Relaxed structures: Pnma GeSe(001) on F-43m CuI(110)

2 cells of GeSe(001) on 3 of CuI(110), with [010] along [1-1-2]; the film is strained by −3.2% and −4.9% in the plane and +5.3% along its normal. The learned potential PET-MAD placed the film on the substrate, for up to three pairs of terminations. DFT then relaxed up to 6 Å on each side of the interface, with the rest of the substrate held and the rest of the film rigid, and the same atoms of each slab alone.

The interface (27 Cu, 40 Ge, 27 I and 40 Se atoms), relaxed in r2SCAN+rVV10:
134
Lattice="4.2321 5.9851 0 -8.4643 5.9851 0 0 0 57.6" pbc="T T F"
I -6.365 7.417 6.945
I -2.132 7.417 6.945
I 2.1 7.417 6.945
Cu -0.018 0.667 8.137
Cu -4.25 6.653 8.137
Cu -0.018 6.653 8.137
Cu -2.094 2.717 9.128
Cu -6.327 8.703 9.128
Cu -2.094 8.703 9.128
I -4.219 4.346 9.26
I 0.013 4.346 9.26
I -4.219 10.332 9.26
Cu -4.226 5.941 11.261
Cu 0.006 5.941 11.261
Cu -4.226 11.926 11.261
I -6.344 7.434 11.383
I -2.112 7.434 11.383
I 2.12 7.434 11.383
Cu -2.116 2.993 13.457
Cu 2.116 2.993 13.457
I -4.232 4.489 13.457
I 0 4.489 13.457
Cu -2.116 8.978 13.457
I -4.232 10.474 13.457
Cu 0 0 15.573
I -2.116 1.496 15.573
Cu -4.232 5.985 15.573
Cu 0 5.985 15.573
I -6.348 7.481 15.573
I -2.116 7.481 15.573
Cu -2.116 2.993 17.689
Cu 2.116 2.993 17.689
I -4.232 4.489 17.689
I 0 4.489 17.689
Cu -2.116 8.978 17.689
I -4.232 10.474 17.689
I -6.327 7.384 19.738
I 2.114 7.43 19.76
I -2.103 7.452 19.751
Cu -4.183 5.919 19.852
Cu 0.01 5.958 19.956
Cu -4.226 11.915 19.952
I -0.093 4.248 21.852
Cu -6.536 8.649 21.945
Cu -2.081 8.944 21.875
I -4.302 10.281 21.917
Cu -2.353 2.712 22.004
I -4.253 4.506 22.012
Cu 0.34 6.658 22.607
Cu 0.129 0.643 22.915
I -1.878 7.289 23.811
Cu -4.214 6.065 24.108
I 2.232 7.371 24.155
I -6.36 7.544 24.21
Ge -1.65 9.575 26.176
Ge -3.919 6.231 26.419
Se -3.615 8.493 27.41
Se 0.078 8.166 27.505
Se -1.994 5.14 27.592
Se -5.757 5.494 27.891
Ge 0.624 1.046 28.226
Ge 2.72 4.023 28.17
Ge -3.522 3.94 29.249
Ge -1.443 7.029 29.206
Se -6.449 8.32 29.896
Se -4.368 11.253 29.875
Se -1.517 2.541 29.975
Se 0.564 5.589 29.958
Ge -4.392 6.85 30.519
Ge -2.292 9.815 30.527
Ge -0.199 3.886 31.682
Ge 1.908 6.851 31.701
Se -5.754 5.552 32.21
Se -3.636 8.539 32.258
Se -2.213 5.292 32.396
Se -0.097 8.284 32.396
Ge -7.76 6.974 32.896
Ge -5.644 9.967 32.896
Ge -3.525 3.977 34.118
Ge -1.409 6.969 34.118
Se -6.446 8.288 34.615
Se -4.329 11.28 34.615
Se -1.535 2.558 34.81
Se 0.581 5.55 34.81
Ge -4.462 6.863 35.303
Ge -2.346 9.855 35.303
Ge -0.223 3.87 36.526
Ge 1.893 6.863 36.526
Se -5.773 5.553 37.021
Se -3.657 8.545 37.021
Se -2.213 5.292 37.211
Se -0.097 8.284 37.211
Ge -7.76 6.974 37.711
Ge -5.644 9.967 37.711
Ge -3.525 3.977 38.933
Ge -1.409 6.969 38.933
Se -6.446 8.288 39.43
Se -4.329 11.28 39.43
Se -1.535 2.558 39.625
Se 0.581 5.55 39.625
Ge -4.462 6.863 40.118
Ge -2.346 9.855 40.118
Ge -0.223 3.87 41.341
Ge 1.893 6.863 41.341
Se -5.773 5.553 41.836
Se -3.657 8.545 41.836
Se -2.213 5.292 42.026
Se -0.097 8.284 42.026
Ge -7.76 6.974 42.526
Ge -5.644 9.967 42.526
Ge -3.525 3.977 43.748
Ge -1.409 6.969 43.748
Se -6.446 8.288 44.245
Se -4.329 11.28 44.245
Se -1.535 2.558 44.44
Se 0.581 5.55 44.44
Ge -4.455 6.876 44.999
Ge -2.339 9.868 44.999
Ge -0.184 3.848 46.151
Ge 1.932 6.84 46.151
Se -5.794 5.58 46.701
Se -3.678 8.572 46.701
Se -2.204 5.279 46.862
Se -0.088 8.272 46.862
Ge 0.664 1.014 47.5
Ge 2.781 4.007 47.5
Ge -3.604 4.026 48.532
Ge -1.488 7.018 48.532
Se -1.529 2.555 49.183
Se 0.587 5.548 49.183
Se -6.303 8.186 49.163
Se -4.186 11.179 49.163
Ge 0.375 3.455 50.548
Ge 2.491 6.448 50.548

The strained slab of Pnma GeSe(001) alone (40 Ge and 40 Se atoms), relaxed in r2SCAN+rVV10:
80
Lattice="4.2321 5.9851 0 -8.4643 5.9851 0 0 0 38.4" pbc="T T F"
Ge -3.87 6.48 7.087
Ge -1.753 9.472 7.088
Se -2.055 5.196 8.41
Se 0.061 8.188 8.41
Se -5.733 5.553 8.499
Se -3.617 8.545 8.499
Ge 0.611 1.066 9.08
Ge 2.727 4.059 9.08
Ge -3.559 4.014 10.089
Ge -1.443 7.007 10.09
Se -1.549 2.59 10.83
Se 0.567 5.583 10.83
Se -6.455 8.307 10.757
Se -4.339 11.3 10.757
Ge -4.392 6.848 11.394
Ge -2.276 9.84 11.394
Ge -0.207 3.885 12.552
Ge 1.909 6.878 12.553
Se -5.745 5.56 13.104
Se -3.629 8.553 13.104
Se -2.209 5.3 13.289
Se -0.093 8.292 13.289
Ge -7.755 6.982 13.788
Ge -5.639 9.975 13.788
Ge -3.521 3.985 15.011
Ge -1.405 6.977 15.011
Se -6.441 8.296 15.508
Se -4.325 11.288 15.508
Se -1.53 2.566 15.703
Se 0.586 5.558 15.703
Ge -4.457 6.871 16.195
Ge -2.341 9.863 16.195
Ge -0.218 3.878 17.419
Ge 1.898 6.871 17.419
Se -5.768 5.561 17.913
Se -3.652 8.553 17.913
Se -2.209 5.3 18.104
Se -0.093 8.292 18.104
Ge -7.755 6.982 18.603
Ge -5.639 9.975 18.603
Ge -3.521 3.985 19.826
Ge -1.405 6.977 19.826
Se -6.441 8.296 20.323
Se -4.325 11.288 20.323
Se -1.53 2.566 20.517
Se 0.586 5.558 20.517
Ge -4.457 6.871 21.01
Ge -2.341 9.863 21.01
Ge -0.218 3.878 22.234
Ge 1.898 6.871 22.234
Se -5.768 5.561 22.728
Se -3.652 8.553 22.728
Se -2.209 5.3 22.919
Se -0.093 8.292 22.919
Ge -7.755 6.982 23.418
Ge -5.639 9.975 23.418
Ge -3.521 3.985 24.641
Ge -1.405 6.977 24.641
Se -6.441 8.296 25.138
Se -4.325 11.288 25.138
Se -1.53 2.566 25.332
Se 0.586 5.558 25.332
Ge -4.451 6.884 25.891
Ge -2.335 9.876 25.891
Ge -0.18 3.855 27.043
Ge 1.936 6.848 27.043
Se -5.789 5.588 27.594
Se -3.673 8.58 27.594
Se -2.199 5.287 27.755
Se -0.083 8.28 27.755
Ge 0.669 1.022 28.392
Ge 2.785 4.015 28.392
Ge -3.599 4.034 29.425
Ge -1.483 7.026 29.425
Se -1.525 2.563 30.076
Se 0.591 5.556 30.076
Se -6.298 8.194 30.055
Se -4.182 11.187 30.055
Ge 0.379 3.463 31.44
Ge 2.495 6.456 31.44
